Relaxed structures from a DFT study of RhCp(CO)2 adsorbed on Rh(111) precovered with 3.8 NH per nm²

They can include metastable forms and reference structures, such as a clean host or a free molecule. Learned potentials proposed many of the starting structures, and made any amorphous part.

A slab (C7H11N6O2Rh101), relaxed in rev-vdW-DF2 with the first 50 atoms held:
127
Lattice="13.4753 0 0 -6.7377 11.67 0 0 0 25" pbc="T T F"
Rh 0 1.556 6
Rh 2.695 1.556 6
Rh 5.39 1.556 6
Rh 8.085 1.556 6
Rh 10.78 1.556 6
Rh -1.347 3.89 6
Rh 1.348 3.89 6
Rh 4.043 3.89 6
Rh 6.738 3.89 6
Rh 9.433 3.89 6
Rh -2.695 6.224 6
Rh 0 6.224 6
Rh 2.695 6.224 6
Rh 5.39 6.224 6
Rh 8.085 6.224 6
Rh -4.043 8.558 6
Rh -1.347 8.558 6
Rh 1.348 8.558 6
Rh 4.043 8.558 6
Rh 6.738 8.558 6
Rh -5.39 10.892 6
Rh -2.695 10.892 6
Rh 0 10.892 6
Rh 2.695 10.892 6
Rh 5.39 10.892 6
Rh 1.348 0.778 8.2
Rh 4.043 0.778 8.2
Rh 6.738 0.778 8.2
Rh 9.433 0.778 8.2
Rh 12.128 0.778 8.2
Rh 0 3.112 8.2
Rh 2.695 3.112 8.2
Rh 5.39 3.112 8.2
Rh 8.085 3.112 8.2
Rh 10.78 3.112 8.2
Rh -1.347 5.446 8.2
Rh 1.348 5.446 8.2
Rh 4.043 5.446 8.2
Rh 6.738 5.446 8.2
Rh 9.433 5.446 8.2
Rh -2.695 7.78 8.2
Rh 0 7.78 8.2
Rh 2.695 7.78 8.2
Rh 5.39 7.78 8.2
Rh 8.085 7.78 8.2
Rh -4.043 10.114 8.2
Rh -1.347 10.114 8.2
Rh 1.348 10.114 8.2
Rh 4.043 10.114 8.2
Rh 6.738 10.114 8.2
Rh 5.388 0 10.333
Rh 13.469 0.002 10.328
Rh 9.431 2.332 10.325
Rh -0.003 4.669 10.328
Rh 9.431 7.001 10.328
Rh 2.69 9.336 10.329
Rh 2.693 0.008 10.375
Rh 8.082 -0.001 10.398
Rh 10.776 0.001 10.4
Rh 1.34 2.336 10.368
Rh 4.038 2.343 10.388
Rh 6.741 2.334 10.382
Rh 12.121 2.334 10.396
Rh 2.692 4.667 10.387
Rh 5.385 4.669 10.36
Rh 8.081 4.661 10.384
Rh 10.775 4.667 10.397
Rh -1.353 6.996 10.373
Rh 1.376 6.983 10.423
Rh 4.038 7.005 10.372
Rh 6.736 7.005 10.359
Rh -2.694 9.332 10.377
Rh -0.001 9.337 10.373
Rh 5.379 9.344 10.372
Rh 8.076 9.332 10.372
Rh 2.671 1.57 12.507
Rh 6.7 3.901 12.542
Rh 5.405 6.246 12.52
Rh -1.321 8.537 12.523
Rh 6.691 8.534 12.504
Rh -0.015 1.54 12.597
Rh 5.395 1.57 12.603
Rh 8.078 1.56 12.606
Rh 10.768 1.558 12.608
Rh -1.356 3.899 12.6
Rh 1.338 3.862 12.595
Rh 9.417 3.887 12.605
Rh -2.732 6.231 12.598
Rh 8.045 6.207 12.598
Rh -0.033 6.265 12.613
Rh -4.058 8.6 12.635
Rh 1.294 8.558 12.616
Rh 4.071 8.558 12.62
Rh -5.353 10.856 12.629
Rh -2.749 10.864 12.634
Rh -0.024 10.903 12.605
Rh 2.681 10.88 12.6
Rh 5.393 10.901 12.607
Rh 4.028 3.834 12.709
Rh 2.702 6.231 12.773
N 5.347 0.004 13.81
N 9.421 2.334 13.827
N -0.002 4.683 13.79
N 9.391 7.013 13.811
N 2.679 9.316 13.802
N -6.708 11.653 13.814
C 3.654 3.562 14.603
C 2.526 6.212 14.702
H 0.024 0.009 14.841
H 5.347 0.026 14.837
H 0.034 4.72 14.818
H 9.412 6.991 14.838
H 2.647 9.294 14.829
H 9.432 2.321 14.854
Rh 4.419 5.435 14.854
H 6.696 7.494 15.182
O 3.263 2.751 15.377
H 7.398 4.886 15.38
O 1.769 6.516 15.567
C 6.167 6.727 15.745
C 6.537 5.355 15.853
C 4.956 6.912 16.481
H 4.416 7.85 16.587
C 5.559 4.701 16.677
H 5.55 3.645 16.932
C 4.596 5.664 17.09
H 3.73 5.483 17.72

A slab (C7H11N6O2Rh101), relaxed in rev-vdW-DF2 with the first 50 atoms held:
127
Lattice="13.4753 0 0 -6.7377 11.67 0 0 0 25" pbc="T T F"
Rh 0 1.556 6
Rh 2.695 1.556 6
Rh 5.39 1.556 6
Rh 8.085 1.556 6
Rh 10.78 1.556 6
Rh -1.347 3.89 6
Rh 1.348 3.89 6
Rh 4.043 3.89 6
Rh 6.738 3.89 6
Rh 9.433 3.89 6
Rh -2.695 6.224 6
Rh 0 6.224 6
Rh 2.695 6.224 6
Rh 5.39 6.224 6
Rh 8.085 6.224 6
Rh -4.043 8.558 6
Rh -1.347 8.558 6
Rh 1.348 8.558 6
Rh 4.043 8.558 6
Rh 6.738 8.558 6
Rh -5.39 10.892 6
Rh -2.695 10.892 6
Rh 0 10.892 6
Rh 2.695 10.892 6
Rh 5.39 10.892 6
Rh 1.348 0.778 8.2
Rh 4.043 0.778 8.2
Rh 6.738 0.778 8.2
Rh 9.433 0.778 8.2
Rh 12.128 0.778 8.2
Rh 0 3.112 8.2
Rh 2.695 3.112 8.2
Rh 5.39 3.112 8.2
Rh 8.085 3.112 8.2
Rh 10.78 3.112 8.2
Rh -1.347 5.446 8.2
Rh 1.348 5.446 8.2
Rh 4.043 5.446 8.2
Rh 6.738 5.446 8.2
Rh 9.433 5.446 8.2
Rh -2.695 7.78 8.2
Rh 0 7.78 8.2
Rh 2.695 7.78 8.2
Rh 5.39 7.78 8.2
Rh 8.085 7.78 8.2
Rh -4.043 10.114 8.2
Rh -1.347 10.114 8.2
Rh 1.348 10.114 8.2
Rh 4.043 10.114 8.2
Rh 6.738 10.114 8.2
Rh 2.692 0.005 10.33
Rh 6.733 2.334 10.327
Rh 0.004 4.669 10.331
Rh 9.427 7.001 10.346
Rh 2.691 9.333 10.335
Rh 5.383 0.009 10.367
Rh -1.35 2.342 10.369
Rh 1.331 2.329 10.378
Rh 9.431 2.337 10.376
Rh 4.034 2.353 10.415
Rh -2.692 4.676 10.363
Rh 2.687 4.66 10.393
Rh 5.383 4.664 10.374
Rh 8.082 4.654 10.359
Rh -1.344 6.998 10.364
Rh 1.375 6.985 10.413
Rh 4.037 7.007 10.375
Rh 6.727 7.006 10.359
Rh -5.389 9.338 10.37
Rh -2.7 9.339 10.369
Rh -0.004 9.335 10.371
Rh 5.378 9.345 10.377
Rh -6.734 11.663 10.361
Rh 1.334 11.663 10.377
Rh 4.034 11.667 10.368
Rh 9.47 3.915 12.518
Rh 5.407 6.24 12.516
Rh 8.025 6.189 12.522
Rh 6.734 8.568 12.525
Rh -0.062 10.859 12.512
Rh -0.036 1.54 12.599
Rh 8.134 1.535 12.608
Rh 2.658 1.561 12.583
Rh 5.412 1.553 12.585
Rh 10.744 1.559 12.638
Rh 1.332 3.849 12.595
Rh -1.4 3.921 12.611
Rh 6.749 3.915 12.623
Rh -2.755 6.221 12.619
Rh 0 6.235 12.597
Rh -4.085 8.521 12.619
Rh 1.286 8.542 12.6
Rh -1.353 8.559 12.632
Rh 4.059 8.572 12.611
Rh -5.381 10.836 12.62
Rh -2.668 10.914 12.618
Rh 2.651 10.908 12.622
Rh 5.423 10.883 12.619
Rh 4.009 3.857 12.752
Rh 2.696 6.241 12.778
N 2.694 0.001 13.801
N 12.105 0.77 13.839
N 6.775 2.316 13.793
N -0.019 4.661 13.784
N -2.723 7.774 13.834
N 2.655 9.329 13.791
C 3.715 3.635 14.66
C 2.468 6.218 14.7
H 2.715 0.048 14.828
H 6.747 2.307 14.821
H 0.008 4.707 14.812
H 2.617 9.312 14.818
H 12.126 0.775 14.865
Rh 4.399 5.554 14.863
H -2.721 7.77 14.861
H 6.415 7.868 15.235
H 7.436 5.369 15.356
O 3.388 2.843 15.482
O 1.683 6.473 15.554
C 6.526 5.711 15.845
C 5.986 7.027 15.777
C 4.772 7.041 16.534
C 5.646 4.919 16.653
H 4.118 7.899 16.672
H 5.772 3.865 16.891
C 4.574 5.743 17.106
H 3.746 5.437 17.738

A slab (C7H11N6O2Rh101), relaxed in rev-vdW-DF2 with the first 50 atoms held:
127
Lattice="13.4753 0 0 -6.7377 11.67 0 0 0 25" pbc="T T F"
Rh 0 1.556 6
Rh 2.695 1.556 6
Rh 5.39 1.556 6
Rh 8.085 1.556 6
Rh 10.78 1.556 6
Rh -1.347 3.89 6
Rh 1.348 3.89 6
Rh 4.043 3.89 6
Rh 6.738 3.89 6
Rh 9.433 3.89 6
Rh -2.695 6.224 6
Rh 0 6.224 6
Rh 2.695 6.224 6
Rh 5.39 6.224 6
Rh 8.085 6.224 6
Rh -4.043 8.558 6
Rh -1.347 8.558 6
Rh 1.348 8.558 6
Rh 4.043 8.558 6
Rh 6.738 8.558 6
Rh -5.39 10.892 6
Rh -2.695 10.892 6
Rh 0 10.892 6
Rh 2.695 10.892 6
Rh 5.39 10.892 6
Rh 1.348 0.778 8.2
Rh 4.043 0.778 8.2
Rh 6.738 0.778 8.2
Rh 9.433 0.778 8.2
Rh 12.128 0.778 8.2
Rh 0 3.112 8.2
Rh 2.695 3.112 8.2
Rh 5.39 3.112 8.2
Rh 8.085 3.112 8.2
Rh 10.78 3.112 8.2
Rh -1.347 5.446 8.2
Rh 1.348 5.446 8.2
Rh 4.043 5.446 8.2
Rh 6.738 5.446 8.2
Rh 9.433 5.446 8.2
Rh -2.695 7.78 8.2
Rh 0 7.78 8.2
Rh 2.695 7.78 8.2
Rh 5.39 7.78 8.2
Rh 8.085 7.78 8.2
Rh -4.043 10.114 8.2
Rh -1.347 10.114 8.2
Rh 1.348 10.114 8.2
Rh 4.043 10.114 8.2
Rh 6.738 10.114 8.2
Rh 4.038 2.331 10.335
Rh -0.007 4.671 10.324
Rh 4.046 7.006 10.348
Rh 6.737 7.006 10.335
Rh 2.68 9.343 10.349
Rh 0.004 0.002 10.363
Rh 2.698 0.006 10.373
Rh 8.072 0.009 10.383
Rh 10.77 0 10.377
Rh -1.35 2.336 10.387
Rh 1.338 2.342 10.394
Rh 6.734 2.336 10.373
Rh 9.434 2.331 10.354
Rh -2.697 4.673 10.374
Rh 2.684 4.655 10.375
Rh 5.39 4.665 10.371
Rh 8.081 4.668 10.379
Rh -4.048 7.011 10.362
Rh -1.357 7.01 10.4
Rh 1.337 6.995 10.361
Rh -2.68 9.333 10.366
Rh -0.007 9.339 10.366
Rh 5.389 9.34 10.374
Rh 8.081 9.336 10.366
Rh -1.342 11.664 10.402
Rh 6.726 3.905 12.495
Rh -2.76 6.245 12.532
Rh 2.734 6.247 12.519
Rh 1.374 8.52 12.501
Rh 4.011 8.6 12.506
Rh 2.655 10.843 12.524
Rh 0.012 1.508 12.604
Rh 2.656 1.588 12.618
Rh 5.383 1.57 12.582
Rh 8.06 1.559 12.611
Rh -1.356 3.944 12.599
Rh 1.325 3.89 12.603
Rh 9.435 3.93 12.618
Rh 4.021 3.955 12.634
Rh 0.024 6.238 12.611
Rh 5.339 6.212 12.628
Rh 8.109 6.228 12.618
Rh -4.018 8.558 12.595
Rh 6.691 8.567 12.615
Rh -5.381 10.874 12.631
Rh -2.712 10.874 12.598
Rh 5.388 10.86 12.618
Rh 10.777 1.555 12.733
Rh -0.028 10.949 12.743
Rh -1.31 8.514 12.788
N 4.04 2.361 13.796
N 9.343 2.394 13.848
N -0.004 4.686 13.825
N 6.723 6.985 13.8
N -4.043 10.094 13.837
N 12.18 0.719 13.873
C -1.512 8.492 14.702
C -0.371 11.141 14.65
H 4.07 2.318 14.822
H 6.73 6.982 14.827
Rh 0.415 9.267 14.845
H 12.238 0.703 14.897
H 9.275 2.438 14.872
H -0.015 4.672 14.852
H -4.011 10.041 14.863
H 2.448 6.984 15.266
H 3.451 9.492 15.271
O 5.972 0.234 15.469
O -2.258 8.213 15.58
C 2.02 7.841 15.784
C 2.55 9.162 15.787
C 0.818 7.85 16.563
C 1.673 9.983 16.574
H 0.167 6.997 16.741
H 1.796 11.048 16.757
C 0.62 9.166 17.085
H -0.202 9.492 17.717

A slab (C7H11N6O2Rh101), relaxed in rev-vdW-DF2 with the first 50 atoms held:
127
Lattice="13.4753 0 0 -6.7377 11.67 0 0 0 25" pbc="T T F"
Rh 0 1.556 6
Rh 2.695 1.556 6
Rh 5.39 1.556 6
Rh 8.085 1.556 6
Rh 10.78 1.556 6
Rh -1.347 3.89 6
Rh 1.348 3.89 6
Rh 4.043 3.89 6
Rh 6.738 3.89 6
Rh 9.433 3.89 6
Rh -2.695 6.224 6
Rh 0 6.224 6
Rh 2.695 6.224 6
Rh 5.39 6.224 6
Rh 8.085 6.224 6
Rh -4.043 8.558 6
Rh -1.347 8.558 6
Rh 1.348 8.558 6
Rh 4.043 8.558 6
Rh 6.738 8.558 6
Rh -5.39 10.892 6
Rh -2.695 10.892 6
Rh 0 10.892 6
Rh 2.695 10.892 6
Rh 5.39 10.892 6
Rh 1.348 0.778 8.2
Rh 4.043 0.778 8.2
Rh 6.738 0.778 8.2
Rh 9.433 0.778 8.2
Rh 12.128 0.778 8.2
Rh 0 3.112 8.2
Rh 2.695 3.112 8.2
Rh 5.39 3.112 8.2
Rh 8.085 3.112 8.2
Rh 10.78 3.112 8.2
Rh -1.347 5.446 8.2
Rh 1.348 5.446 8.2
Rh 4.043 5.446 8.2
Rh 6.738 5.446 8.2
Rh 9.433 5.446 8.2
Rh -2.695 7.78 8.2
Rh 0 7.78 8.2
Rh 2.695 7.78 8.2
Rh 5.39 7.78 8.2
Rh 8.085 7.78 8.2
Rh -4.043 10.114 8.2
Rh -1.347 10.114 8.2
Rh 1.348 10.114 8.2
Rh 4.043 10.114 8.2
Rh 6.738 10.114 8.2
Rh 13.473 0.002 10.328
Rh 9.428 2.334 10.327
Rh -0.003 4.671 10.321
Rh -4.039 7.003 10.33
Rh -0.008 9.33 10.342
Rh -1.352 11.666 10.347
Rh 2.691 0.008 10.375
Rh 10.774 0.007 10.376
Rh 1.341 2.335 10.369
Rh 4.038 2.348 10.395
Rh 6.742 2.332 10.377
Rh 12.122 2.334 10.392
Rh 2.692 4.67 10.389
Rh 5.386 4.667 10.358
Rh 8.084 4.662 10.381
Rh 10.776 4.669 10.4
Rh -1.351 6.996 10.393
Rh 1.365 6.984 10.421
Rh 4.039 6.999 10.363
Rh 6.741 7.002 10.359
Rh -2.687 9.337 10.391
Rh 2.684 9.341 10.357
Rh 5.387 9.338 10.358
Rh 8.082 9.332 10.371
Rh 1.328 11.666 10.41
Rh 2.671 1.579 12.509
Rh 6.702 3.906 12.534
Rh 5.41 6.242 12.511
Rh 6.694 8.537 12.496
Rh 4.036 8.582 12.538
Rh 2.716 10.87 12.524
Rh -0.023 1.527 12.595
Rh 5.401 1.581 12.584
Rh 8.072 1.561 12.613
Rh 10.766 1.56 12.607
Rh -1.36 3.888 12.6
Rh 1.344 3.854 12.597
Rh 9.418 3.885 12.609
Rh -2.731 6.233 12.602
Rh -0.023 6.208 12.586
Rh 8.04 6.208 12.599
Rh -1.336 8.539 12.594
Rh -4.06 8.602 12.632
Rh 1.381 8.56 12.594
Rh -5.37 10.856 12.628
Rh -2.765 10.889 12.633
Rh 5.346 10.871 12.623
Rh 4.028 3.857 12.725
Rh 2.703 6.272 12.77
Rh 0.002 10.912 12.777
N 5.261 0.091 13.842
N 9.422 2.329 13.83
N -0.003 4.651 13.798
N 9.385 7.013 13.81
N 0.032 9.214 13.842
N 6.733 11.633 13.806
C 3.663 3.615 14.62
C 2.474 6.274 14.69
H 0.034 4.695 14.825
H 9.401 6.999 14.837
H 6.721 11.656 14.833
H 5.198 0.141 14.867
H 9.441 2.321 14.857
Rh 4.382 5.518 14.85
H 0.028 9.111 14.864
H 6.594 7.644 15.168
O 3.295 2.81 15.413
H 7.361 5.057 15.403
O 1.699 6.554 15.546
C 6.081 6.87 15.737
C 6.487 5.511 15.867
C 4.857 7.031 16.459
H 4.284 7.953 16.537
C 5.522 4.841 16.693
H 5.541 3.788 16.963
C 4.529 5.782 17.084
H 3.661 5.584 17.707
